Relaxed structures from a DFT study of the ligand transfer F* + AlCl(CH3)2 → CH3* + AlFCl(CH3), which hands CH3 to a top Zr atom (originally bonded to 6 F; already with 2 CH3 in place of as many F) on β-ZrF4(100)

They can include metastable forms and reference structures, such as a clean host or a free molecule. Learned potentials proposed many of the starting structures, and made any amorphous part.

A slab (C2F126H6Zr32), relaxed in r2SCAN+rVV10 with the first 54 atoms held:
166
Lattice="12.5928 0 0 3.1541 12.1914 0 0 0 30" pbc="T T F"
F 8.293 0.229 6.014
F 3.203 1.425 6
F 3.574 6.325 6.014
F 11.076 7.521 6
F 10.513 4.226 6.604
F 6.764 6.041 6.618
F 5.794 10.322 6.604
F 14.638 12.137 6.618
F 1.495 4.386 6.896
F 9.369 10.482 6.896
F 5.878 0.895 7.079
F 13.751 6.991 7.079
F 4.005 3.724 7.285
F 11.879 9.819 7.285
Zr 4.113 1.719 7.613
Zr 2.83 5.574 7.57
Zr 11.987 7.815 7.613
Zr 10.704 11.67 7.57
F 10.845 2.102 8.087
F 6.126 8.197 8.088
F 8.74 5.354 8.188
F 4.021 11.45 8.188
F 11.486 5.972 8.32
F 6.767 12.068 8.32
F 4.787 5.819 8.4
F 12.66 11.915 8.4
Zr 11.532 0.152 8.48
Zr 10.416 4.125 8.471
Zr 6.812 6.248 8.48
Zr 5.697 10.221 8.471
F 7.436 0.999 9.049
F 2.662 2.151 9
F 2.717 7.094 9.049
F 10.536 8.247 9.001
F 0.376 1.393 9.327
F 5.309 2.244 9.284
F 8.855 3.015 9.265
F 12.305 3.808 9.312
F 6.688 4.335 9.289
F 8.249 7.488 9.327
F 13.182 8.34 9.285
F 4.135 9.111 9.265
F 7.586 9.904 9.312
F 14.561 10.431 9.289
F 2.225 4.56 9.396
F 10.1 10.656 9.396
F 10.72 0.757 10.428
Zr 7.088 2.545 10.386
Zr 1.327 2.974 10.4
F 10.132 5.055 10.414
F 6.001 6.853 10.428
Zr 2.369 8.641 10.386
Zr 9.201 9.069 10.4
F 5.413 11.15 10.414
F 1.83 1.191 11.447
F 9.706 7.289 11.449
F 6.211 0.961 11.46
F 8.639 1.644 11.492
F 3.105 3.336 11.469
F 5.62 3.479 11.544
F 8.023 4.057 11.471
F 14.096 7.06 11.467
F 3.924 7.741 11.49
F 10.971 9.441 11.481
F 13.491 9.582 11.536
F 3.304 10.151 11.471
F 12.281 2.456 11.554
F 13.395 4.639 11.554
F 7.563 8.552 11.557
F 8.68 10.737 11.551
Zr 9.384 5.39 12.341
Zr 4.664 11.485 12.344
F 12.21 0.095 12.386
Zr 10.608 1.466 12.368
F 10.29 3.487 12.366
F 7.495 6.196 12.386
Zr 5.885 7.562 12.37
F 5.573 9.582 12.368
F 5.098 5.688 12.758
F 11.39 5.689 12.763
F 6.673 11.782 12.768
F 12.964 11.784 12.756
F 2.7 5.19 13.099
F 10.567 11.274 13.141
F 4.615 1.79 13.178
Zr 4.296 3.815 13.153
Zr 13.399 5.985 13.18
F 12.498 7.888 13.157
Zr 12.178 9.909 13.158
Zr 8.681 12.08 13.174
F 1.511 0.645 13.957
F 6.893 1.242 14.015
F 9.295 1.798 13.984
F 2.629 2.838 13.974
F 6.25 3.653 14.041
F 8.681 4.324 14.05
F 9.383 6.741 13.965
F 4.562 7.893 13.985
F 10.521 8.916 13.99
F 14.139 9.726 14.026
F 3.965 10.418 14.05
F 11.81 1.926 14.053
F 13.09 4.096 14.076
F 2.163 7.303 14.076
F 7.08 8.014 14.063
F 8.359 10.158 14.051
F 4.827 0.185 15.123
Zr 0.988 2.297 15.132
Zr 7.815 2.74 15.122
F 4.156 4.566 15.082
F 12.637 6.315 15.117
Zr 8.863 8.399 15.122
Zr 3.098 8.841 15.142
F 12.07 10.644 15.091
F 7.979 6.81 16.142
F 12.764 0.77 16.186
F 8.201 0.948 16.222
F 2.66 1.459 16.171
F 6.05 2.263 16.231
F 9.583 3.045 16.231
F 1.938 3.852 16.243
F 10.469 7.566 16.222
F 4.893 9.159 16.225
F 9.809 9.998 16.183
F 3.505 7.069 16.268
F 13.92 8.368 16.255
F 12.209 3.177 16.484
F 7.461 4.282 16.46
F 7.54 9.222 16.539
F 2.762 10.396 16.452
Zr 4.509 1.156 17.047
Zr 3.374 5.133 17.039
Zr 11.246 11.227 17.04
F 5.401 5.56 17.118
Zr 12.365 7.252 17.05
F 6.579 11.499 17.235
F 13.249 11.671 17.172
F 11.289 5.426 17.264
F 14.042 6.016 17.316
F 4.083 3.186 17.428
F 11.928 9.276 17.421
F 9.327 12.125 17.356
Zr 10.785 3.547 17.902
Zr 6.073 9.645 17.906
Zr 7.356 5.788 17.952
Zr 15.216 11.823 18.054
F 10.904 1.556 18.247
F 6.183 7.646 18.237
F 9.014 4.367 18.437
H 1.052 2.01 18.518
F 4.284 10.422 18.473
F 8.68 6.972 18.657
F 4.406 1.077 18.921
F 3.42 5.337 18.904
F 12.347 7.198 18.927
F 11.251 11.389 18.915
C 0.909 1.045 19.015
H 1.897 0.614 19.197
F 11.667 3.846 19.536
F 6.599 5.03 19.501
H 13.987 9.881 19.614
F 6.922 9.956 19.553
C 14.32 10.905 19.83
H 0.479 1.27 20.001
H 13.445 11.449 20.199
H 15.059 10.849 20.636

A slab (AlC4ClF126H12Zr32), relaxed in r2SCAN+rVV10 with the first 54 atoms held:
176
Lattice="12.5928 0 0 3.1541 12.1914 0 0 0 30" pbc="T T F"
F 8.293 0.229 6.013
F 3.203 1.425 6
F 3.574 6.325 6.014
F 11.076 7.521 6
F 10.513 4.226 6.604
F 6.764 6.041 6.618
F 5.794 10.322 6.604
F 14.638 12.137 6.617
F 1.495 4.386 6.896
F 9.369 10.482 6.896
F 5.878 0.895 7.079
F 13.751 6.991 7.079
F 4.005 3.724 7.285
F 11.879 9.819 7.285
Zr 4.113 1.719 7.613
Zr 2.83 5.574 7.57
Zr 11.987 7.815 7.613
Zr 10.704 11.67 7.57
F 10.845 2.102 8.087
F 6.126 8.197 8.088
F 8.74 5.354 8.188
F 4.021 11.45 8.188
F 11.486 5.972 8.32
F 6.767 12.068 8.32
F 4.787 5.819 8.4
F 12.66 11.915 8.4
Zr 11.532 0.152 8.48
Zr 10.416 4.125 8.471
Zr 6.812 6.248 8.48
Zr 5.697 10.221 8.471
F 7.436 0.999 9.049
F 2.662 2.151 9
F 2.717 7.094 9.049
F 10.536 8.247 9.001
F 0.376 1.393 9.327
F 5.309 2.244 9.284
F 8.855 3.015 9.265
F 12.305 3.808 9.312
F 6.688 4.335 9.289
F 8.249 7.488 9.327
F 13.182 8.34 9.285
F 4.135 9.111 9.265
F 7.586 9.904 9.312
F 14.561 10.431 9.289
F 2.225 4.56 9.396
F 10.1 10.656 9.396
F 10.72 0.757 10.428
Zr 7.088 2.545 10.386
Zr 1.327 2.974 10.4
F 10.132 5.055 10.414
F 6.001 6.853 10.428
Zr 2.369 8.641 10.386
Zr 9.201 9.069 10.4
F 5.413 11.15 10.414
F 1.839 1.201 11.444
F 14.065 7.049 11.443
F 9.707 7.282 11.446
F 6.224 0.966 11.467
F 8.643 1.648 11.489
F 3.096 3.361 11.495
F 5.611 3.493 11.532
F 8.022 4.057 11.468
F 3.916 7.732 11.482
F 10.978 9.424 11.472
F 3.305 10.151 11.467
F 12.28 2.463 11.552
F 13.417 4.643 11.558
F 7.568 8.547 11.562
F 13.498 9.559 11.565
F 8.667 10.732 11.551
Zr 9.384 5.391 12.348
Zr 4.665 11.487 12.335
F 12.218 0.103 12.373
Zr 10.605 1.466 12.366
F 10.287 3.486 12.374
F 7.49 6.192 12.388
Zr 5.889 7.565 12.372
F 5.578 9.586 12.355
F 12.967 11.783 12.743
F 5.095 5.687 12.781
F 11.397 5.676 12.793
F 6.669 11.783 12.761
F 4.631 1.786 13.147
F 10.567 11.284 13.072
Zr 4.312 3.808 13.156
F 2.706 5.188 13.201
Zr 13.411 5.995 13.173
F 12.455 7.88 13.204
Zr 12.161 9.915 13.162
Zr 8.675 12.072 13.18
F 2.164 7.421 13.924
F 1.518 0.653 13.951
F 9.277 1.784 13.982
F 2.68 2.818 14.016
F 6.262 3.611 14.017
F 13.095 4.058 14.034
F 8.659 4.323 14.041
F 9.386 6.754 13.957
F 4.579 7.918 13.958
F 10.489 8.957 13.998
F 3.947 10.428 14.03
F 6.888 1.185 14.085
F 11.802 1.914 14.052
F 7.095 8.008 14.071
F 14.079 9.784 14.081
F 8.359 10.181 14.086
F 4.771 0.206 15.113
Zr 0.993 2.304 15.114
Zr 7.816 2.724 15.135
F 4.225 4.518 15.138
Zr 3.086 8.859 15.122
F 11.987 10.711 15.082
F 12.801 6.26 15.162
Zr 8.857 8.398 15.154
F 3.462 6.923 16.039
F 12.746 0.779 16.153
F 2.619 1.463 16.244
F 6.01 2.259 16.238
F 9.614 3.127 16.16
F 1.959 3.925 16.192
F 8.069 6.764 16.16
F 10.555 7.555 16.163
F 4.865 9.087 16.202
F 8.233 1 16.302
F 13.972 8.313 16.259
F 9.781 9.954 16.271
F 7.422 4.276 16.444
F 2.743 10.395 16.429
F 12.246 3.182 16.476
F 7.468 9.163 16.53
Zr 3.42 5.125 17.003
Zr 4.49 1.115 17.066
Zr 12.405 7.242 17.063
Zr 11.242 11.225 17.055
F 11.324 5.427 17.24
F 5.392 5.631 17.17
F 13.243 11.641 17.179
F 6.723 11.418 17.279
F 11.974 9.266 17.381
F 9.352 12.143 17.352
F 4.049 3.21 17.471
F 1.56 6.014 17.483
Zr 10.796 3.551 17.88
Zr 5.972 9.568 17.945
Zr 7.446 5.738 17.962
Zr 15.202 11.92 18.031
F 10.785 1.572 18.182
F 4.445 10.908 18.21
F 6.508 7.594 18.283
F 8.98 4.194 18.432
H 0.945 2.199 18.491
F 8.922 6.724 18.673
F 4.415 1.109 18.944
F 12.307 7.208 18.933
Cl 3.736 8.303 18.917
F 11.249 11.316 18.933
C 0.743 1.276 19.047
F 3.578 5.314 19.042
H 1.712 0.858 19.332
F 6.611 4.88 19.426
F 11.628 3.903 19.531
F 6.722 9.921 19.629
H 13.894 10.07 19.686
C 14.397 11.027 19.869
H 12.828 1.578 19.971
H 13.654 11.697 20.318
Al 3.603 6.549 20.422
H 13.7 5.921 20.575
H 15.189 10.857 20.606
H 6.096 6.999 20.943
C 1.821 6.487 21.175
H 13.986 7.484 21.317
C 5.235 6.571 21.459
H 5.528 5.58 21.812
H 1.863 6.018 22.163
H 5.054 7.189 22.345

A slab (AlC4ClF126H12Zr32), relaxed in r2SCAN+rVV10 with the first 54 atoms held:
176
Lattice="12.5928 0 0 3.1541 12.1914 0 0 0 30" pbc="T T F"
F 8.293 0.229 6.013
F 3.203 1.425 6
F 3.574 6.325 6.014
F 11.076 7.521 6
F 10.513 4.226 6.604
F 6.764 6.041 6.618
F 5.794 10.322 6.604
F 14.638 12.137 6.618
F 1.495 4.386 6.896
F 9.369 10.482 6.896
F 5.878 0.895 7.079
F 13.751 6.991 7.079
F 4.005 3.724 7.285
F 11.879 9.819 7.285
Zr 4.113 1.719 7.613
Zr 2.83 5.574 7.57
Zr 11.987 7.815 7.613
Zr 10.704 11.67 7.57
F 10.845 2.102 8.087
F 6.126 8.197 8.088
F 8.74 5.354 8.188
F 4.021 11.45 8.188
F 11.486 5.972 8.32
F 6.767 12.068 8.32
F 4.787 5.819 8.4
F 12.66 11.915 8.4
Zr 11.532 0.152 8.48
Zr 10.416 4.125 8.471
Zr 6.812 6.248 8.48
Zr 5.697 10.221 8.471
F 7.436 0.999 9.049
F 2.662 2.151 9
F 2.717 7.094 9.049
F 10.536 8.247 9.001
F 0.376 1.393 9.327
F 5.309 2.244 9.284
F 8.855 3.015 9.265
F 12.305 3.808 9.312
F 6.688 4.335 9.289
F 8.249 7.488 9.327
F 13.182 8.34 9.285
F 4.135 9.111 9.265
F 7.586 9.904 9.312
F 14.561 10.431 9.289
F 2.225 4.56 9.396
F 10.1 10.656 9.396
F 10.72 0.757 10.428
Zr 7.088 2.545 10.386
Zr 1.327 2.974 10.4
F 10.132 5.055 10.414
F 6.001 6.853 10.428
Zr 2.369 8.641 10.386
Zr 9.201 9.069 10.4
F 5.413 11.15 10.414
F 6.163 0.94 11.396
F 3.131 3.338 11.427
F 9.714 7.292 11.449
F 1.835 1.192 11.456
F 8.633 1.634 11.49
F 8.032 4.053 11.466
F 14.09 7.061 11.462
F 3.92 7.734 11.487
F 10.956 9.476 11.513
F 13.489 9.591 11.543
F 3.308 10.147 11.467
F 12.285 2.446 11.565
F 5.646 3.459 11.585
F 13.388 4.623 11.565
F 7.567 8.549 11.556
F 8.685 10.736 11.55
Zr 9.385 5.388 12.336
Zr 4.664 11.478 12.346
F 12.205 0.086 12.378
Zr 10.61 1.464 12.365
F 10.302 3.488 12.365
F 7.5 6.193 12.377
Zr 5.881 7.559 12.368
F 5.573 9.574 12.353
F 5.105 5.682 12.756
F 11.389 5.695 12.75
F 6.671 11.768 12.8
F 12.962 11.789 12.785
F 2.703 5.224 13.024
Zr 4.267 3.823 13.141
F 12.504 7.896 13.138
Zr 8.69 12.097 13.141
F 4.547 1.789 13.193
Zr 13.393 5.996 13.18
Zr 12.188 9.917 13.193
F 10.569 11.299 13.234
F 6.889 1.417 13.761
F 2.53 2.882 13.874
F 1.485 0.626 13.968
F 9.331 1.817 13.983
F 8.657 4.294 14.039
F 9.386 6.723 13.965
F 4.546 7.879 13.979
F 10.531 8.901 13.991
F 14.159 9.707 14.017
F 8.353 10.146 14.023
F 3.977 10.401 14.038
F 11.833 1.886 14.076
F 6.15 3.701 14.141
F 13.081 4.15 14.129
F 2.149 7.274 14.126
F 7.073 8.008 14.054
F 5.028 0.199 15.114
Zr 0.999 2.296 15.125
Zr 7.778 2.707 15.085
F 4.015 4.57 15.071
F 12.577 6.37 15.108
Zr 8.868 8.406 15.093
Zr 3.103 8.837 15.161
F 12.11 10.558 15.162
F 8.042 0.668 15.843
F 2.824 1.499 15.954
F 7.964 6.815 16.109
F 10.431 7.581 16.247
F 4.905 9.141 16.21
F 9.814 10.063 16.15
F 6.148 2.213 16.315
F 9.444 2.815 16.335
F 3.498 7.068 16.303
F 13.935 8.383 16.295
F 0.413 0.806 16.38
F 12.1 3.161 16.376
F 1.897 3.757 16.356
F 7.476 4.309 16.402
F 2.776 10.455 16.394
F 7.593 9.207 16.523
Zr 4.506 1.138 17.026
Zr 12.346 7.266 17.039
F 6.586 11.471 17.007
Zr 3.35 5.119 17.05
F 5.375 5.552 17.09
Zr 11.194 11.253 17.099
F 11.273 5.404 17.254
F 14.016 5.996 17.275
F 4.138 3.183 17.412
F 11.901 9.278 17.392
F 13.175 11.57 17.355
F 9.236 12.072 17.488
Zr 10.743 3.524 17.855
Zr 7.34 5.791 17.904
Zr 6.127 9.672 17.855
Zr 15.194 11.795 18.099
F 10.98 1.522 18.153
F 6.183 7.668 18.211
F 8.228 0.893 18.343
F 8.992 4.369 18.403
F 4.406 10.55 18.365
F 8.664 6.962 18.633
F 3.996 0.996 18.83
F 3.394 5.309 18.916
F 12.328 7.182 18.915
H 1.088 1.74 18.952
H 14.692 9.274 19.08
C 0.674 0.862 19.466
F 11.584 3.764 19.518
F 6.576 5.021 19.451
F 7.039 10.041 19.458
C 14.542 10.258 19.546
Cl 10.748 10.653 19.583
H 1.509 0.333 19.93
H 13.498 10.307 19.86
H 6.028 2.426 20.036
Al 7.94 0.704 20.104
H 12.62 1.25 20.261
H 15.175 10.286 20.439
H 10.445 0.277 20.72
C 6.335 1.607 20.695
H 5.471 0.95 20.804
H 9.975 1.944 21.032
C 9.622 0.907 21.058
H 6.524 2.065 21.671
H 9.468 0.673 22.116

A slab (AlC4ClF126H12Zr32), relaxed in r2SCAN+rVV10 with the first 54 atoms held:
176
Lattice="12.5928 0 0 3.1541 12.1914 0 0 0 30" pbc="T T F"
F 8.293 0.229 6.013
F 3.203 1.425 6
F 3.574 6.325 6.014
F 11.076 7.521 6
F 10.513 4.226 6.604
F 6.764 6.041 6.618
F 5.794 10.322 6.604
F 14.638 12.137 6.618
F 1.495 4.386 6.896
F 9.369 10.482 6.896
F 5.878 0.895 7.079
F 13.751 6.991 7.079
F 4.005 3.724 7.285
F 11.879 9.819 7.285
Zr 4.113 1.719 7.613
Zr 2.83 5.574 7.57
Zr 11.987 7.815 7.613
Zr 10.704 11.67 7.57
F 10.845 2.102 8.087
F 6.126 8.197 8.088
F 8.74 5.354 8.188
F 4.021 11.45 8.188
F 11.486 5.972 8.32
F 6.767 12.068 8.32
F 4.787 5.819 8.4
F 12.66 11.915 8.4
Zr 11.532 0.152 8.48
Zr 10.416 4.125 8.471
Zr 6.812 6.248 8.48
Zr 5.697 10.221 8.471
F 7.436 0.999 9.049
F 2.662 2.151 9
F 2.717 7.094 9.049
F 10.536 8.247 9.001
F 0.376 1.393 9.327
F 5.309 2.244 9.284
F 8.855 3.015 9.265
F 12.305 3.808 9.312
F 6.688 4.335 9.289
F 8.249 7.488 9.327
F 13.182 8.34 9.285
F 4.135 9.111 9.265
F 7.586 9.904 9.312
F 14.561 10.431 9.289
F 2.225 4.56 9.396
F 10.1 10.656 9.396
F 10.72 0.757 10.428
Zr 7.088 2.545 10.386
Zr 1.327 2.974 10.4
F 10.132 5.055 10.414
F 6.001 6.853 10.428
Zr 2.369 8.641 10.386
Zr 9.201 9.069 10.4
F 5.413 11.15 10.414
F 6.166 0.938 11.396
F 3.128 3.335 11.431
F 9.713 7.292 11.45
F 1.834 1.191 11.454
F 8.633 1.635 11.49
F 8.032 4.054 11.465
F 14.088 7.063 11.466
F 3.919 7.734 11.487
F 10.958 9.476 11.51
F 13.489 9.589 11.543
F 3.307 10.147 11.467
F 12.285 2.446 11.563
F 5.647 3.46 11.585
F 13.385 4.626 11.562
F 7.566 8.55 11.556
F 8.686 10.735 11.552
Zr 9.385 5.388 12.337
Zr 4.664 11.479 12.345
F 12.205 0.086 12.379
Zr 10.611 1.464 12.366
F 10.303 3.489 12.367
F 7.499 6.194 12.377
Zr 5.881 7.559 12.367
F 5.571 9.574 12.354
F 5.105 5.683 12.756
F 11.389 5.698 12.75
F 6.671 11.766 12.797
F 12.962 11.788 12.784
F 2.702 5.22 13.019
Zr 4.268 3.823 13.142
Zr 8.689 12.098 13.141
F 4.548 1.788 13.181
Zr 13.394 5.994 13.181
F 12.507 7.897 13.152
Zr 12.187 9.916 13.193
F 10.569 11.299 13.235
F 6.887 1.415 13.766
F 2.546 2.882 13.894
F 1.49 0.634 13.963
F 9.33 1.816 13.982
F 8.653 4.291 14.038
F 9.384 6.72 13.968
F 4.544 7.88 13.979
F 10.521 8.9 13.979
F 14.167 9.704 14.012
F 8.349 10.152 14.028
F 3.98 10.406 14.042
F 11.83 1.89 14.073
F 6.146 3.697 14.148
F 13.084 4.142 14.12
F 2.152 7.264 14.135
F 7.073 8.01 14.054
F 5.012 0.207 15.114
Zr 0.996 2.296 15.128
Zr 7.78 2.704 15.088
F 4.018 4.593 15.067
F 12.578 6.357 15.112
Zr 8.867 8.408 15.093
Zr 3.104 8.837 15.159
F 12.113 10.546 15.158
F 8.044 0.661 15.839
F 2.801 1.491 15.983
F 7.964 6.818 16.113
F 9.82 10.062 16.146
F 10.435 7.582 16.241
F 4.912 9.148 16.203
F 6.154 2.209 16.322
F 9.447 2.81 16.338
F 1.898 3.768 16.348
F 3.501 7.081 16.317
F 13.928 8.383 16.287
F 0.382 0.799 16.354
F 12.103 3.167 16.38
F 7.481 4.309 16.402
F 2.773 10.447 16.404
F 7.597 9.213 16.527
Zr 4.506 1.14 17.028
Zr 3.351 5.124 17.046
Zr 12.346 7.265 17.039
F 6.58 11.475 17.03
F 5.379 5.553 17.091
Zr 11.196 11.253 17.104
F 11.269 5.404 17.263
F 14.019 6.001 17.278
F 13.176 11.576 17.343
F 4.139 3.186 17.398
F 11.9 9.279 17.398
F 9.235 12.068 17.483
Zr 10.745 3.519 17.861
Zr 7.344 5.787 17.905
Zr 6.125 9.667 17.858
Zr 15.199 11.788 18.098
F 10.991 1.517 18.162
F 6.189 7.664 18.211
F 8.227 0.902 18.34
F 8.991 4.358 18.41
F 4.39 10.517 18.378
F 8.672 6.954 18.634
F 4.02 1.012 18.839
H 1.146 1.726 18.896
F 3.397 5.3 18.914
F 12.331 7.184 18.915
H 14.667 9.295 19.14
C 0.715 0.866 19.424
F 11.587 3.76 19.524
F 6.577 5.025 19.454
F 7.027 10.038 19.467
C 14.523 10.293 19.576
Cl 10.751 10.669 19.591
H 1.538 0.338 19.911
H 13.48 10.359 19.89
H 6.025 2.442 20.049
Al 7.945 0.724 20.102
H 12.658 1.279 20.206
H 15.157 10.342 20.468
H 10.457 0.325 20.72
C 6.341 1.624 20.704
H 5.48 0.964 20.822
H 9.966 1.987 21.026
C 9.625 0.946 21.054
H 6.542 2.081 21.678
H 9.473 0.714 22.113

A slab (C3F125H9Zr32), relaxed in r2SCAN+rVV10 with the first 54 atoms held:
169
Lattice="12.5928 0 0 3.1541 12.1914 0 0 0 30" pbc="T T F"
F 8.293 0.229 6.014
F 3.203 1.425 6
F 3.574 6.325 6.014
F 11.076 7.521 6
F 10.513 4.226 6.604
F 6.764 6.041 6.618
F 5.794 10.322 6.604
F 14.638 12.137 6.618
F 1.495 4.386 6.896
F 9.369 10.482 6.896
F 5.878 0.895 7.079
F 13.751 6.991 7.079
F 4.005 3.724 7.285
F 11.879 9.819 7.285
Zr 4.113 1.719 7.613
Zr 2.83 5.574 7.57
Zr 11.987 7.815 7.613
Zr 10.704 11.67 7.57
F 10.845 2.102 8.087
F 6.126 8.197 8.088
F 8.74 5.354 8.188
F 4.021 11.45 8.188
F 11.486 5.972 8.32
F 6.767 12.068 8.32
F 4.787 5.819 8.4
F 12.66 11.915 8.4
Zr 11.532 0.152 8.48
Zr 10.416 4.125 8.471
Zr 6.812 6.248 8.48
Zr 5.697 10.221 8.471
F 7.436 0.999 9.049
F 2.662 2.151 9
F 2.717 7.094 9.049
F 10.536 8.247 9.001
F 0.376 1.393 9.327
F 5.309 2.244 9.284
F 8.855 3.015 9.265
F 12.305 3.808 9.312
F 6.688 4.335 9.289
F 8.249 7.488 9.327
F 13.182 8.34 9.285
F 4.135 9.111 9.265
F 7.586 9.904 9.312
F 14.561 10.431 9.289
F 2.225 4.56 9.396
F 10.1 10.656 9.396
F 10.72 0.757 10.428
Zr 7.088 2.545 10.386
Zr 1.327 2.974 10.4
F 10.132 5.055 10.414
F 6.001 6.853 10.428
Zr 2.369 8.641 10.386
Zr 9.201 9.069 10.4
F 5.413 11.15 10.414
F 9.729 7.303 11.436
F 6.197 0.959 11.463
F 1.826 1.189 11.451
F 8.638 1.637 11.49
F 3.114 3.32 11.473
F 8.024 4.053 11.463
F 14.117 7.067 11.475
F 3.931 7.741 11.472
F 10.969 9.465 11.484
F 13.476 9.601 11.513
F 3.303 10.15 11.469
F 8.705 10.75 11.547
F 12.279 2.459 11.551
F 5.63 3.46 11.578
F 13.402 4.631 11.566
F 7.56 8.566 11.56
Zr 9.387 5.4 12.33
F 7.507 6.209 12.342
F 12.211 0.098 12.384
Zr 10.62 1.469 12.368
F 10.287 3.486 12.362
Zr 5.868 7.567 12.372
F 5.574 9.595 12.394
Zr 4.665 11.484 12.355
F 5.123 5.684 12.771
F 11.392 5.666 12.764
F 6.685 11.789 12.795
F 12.961 11.781 12.78
F 2.716 5.216 13.059
F 12.474 7.871 13.079
Zr 12.182 9.886 13.126
Zr 4.291 3.823 13.164
Zr 13.401 5.988 13.196
F 10.581 11.262 13.22
Zr 8.695 12.075 13.178
F 4.617 1.778 13.26
F 6.946 1.29 13.938
F 9.388 6.771 13.932
F 1.526 0.647 13.966
F 9.338 1.814 13.977
F 2.631 2.862 13.979
F 8.638 4.339 14.018
F 4.496 7.918 13.961
F 14.093 9.694 14.013
F 8.344 10.105 13.979
F 3.896 10.444 14.036
F 11.855 1.929 14.06
F 6.201 3.647 14.119
F 13.129 4.131 14.129
F 7.035 7.954 14.066
F 10.584 8.937 14.072
F 2.112 7.289 14.154
Zr 7.83 2.743 15.098
F 4.122 4.645 15.069
F 12.546 6.361 15.1
Zr 8.803 8.388 15.132
F 5.074 0.112 15.196
Zr 1.026 2.293 15.16
Zr 3.078 8.88 15.203
F 12.149 10.668 15.157
F 8.37 0.847 16.119
F 2.766 1.417 16.146
F 8.036 6.739 16.121
F 9.747 10.092 16.124
F 9.589 3.103 16.155
F 4.852 9.253 16.163
F 0.265 0.791 16.26
F 6.239 2.093 16.327
F 1.969 3.798 16.305
F 3.471 7.105 16.297
F 10.441 7.639 16.256
F 13.81 8.42 16.289
F 7.401 4.273 16.43
F 12.208 3.179 16.466
F 7.468 9.155 16.46
F 15.184 10.459 16.459
Zr 11.268 11.178 16.898
Zr 4.569 1.106 17.099
Zr 3.394 5.138 17.052
Zr 12.327 7.237 17.056
F 11.242 5.425 17.216
F 5.379 5.638 17.235
F 4.203 3.178 17.288
F 14.013 6.012 17.252
F 6.86 11.495 17.309
F 11.761 9.309 17.57
F 9.672 12.081 17.704
F 13 11.53 17.824
Zr 10.766 3.562 17.876
Zr 7.457 5.716 17.973
Zr 5.957 9.535 18.025
F 10.817 1.553 18.095
F 4.483 11.032 18.134
Zr 15.236 11.952 18.152
F 6.712 7.598 18.312
F 8.908 4.026 18.445
H 1.083 2.122 18.539
H 3.246 8.662 18.514
F 9.081 6.548 18.569
F 3.273 5.078 18.92
F 12.354 7.173 18.93
F 4.583 1.207 18.97
C 4.215 8.495 18.996
H 4.359 7.421 19.127
C 0.737 1.304 19.185
F 11.57 3.877 19.543
F 6.665 5.016 19.536
H 1.626 0.828 19.606
F 6.884 10.038 19.595
H 12.779 1.762 20.011
H 4.137 8.928 20.001
H 14.239 10.081 19.979
C 14.704 11.068 20.092
H 13.96 11.728 20.559
H 2.95 10.973 20.785
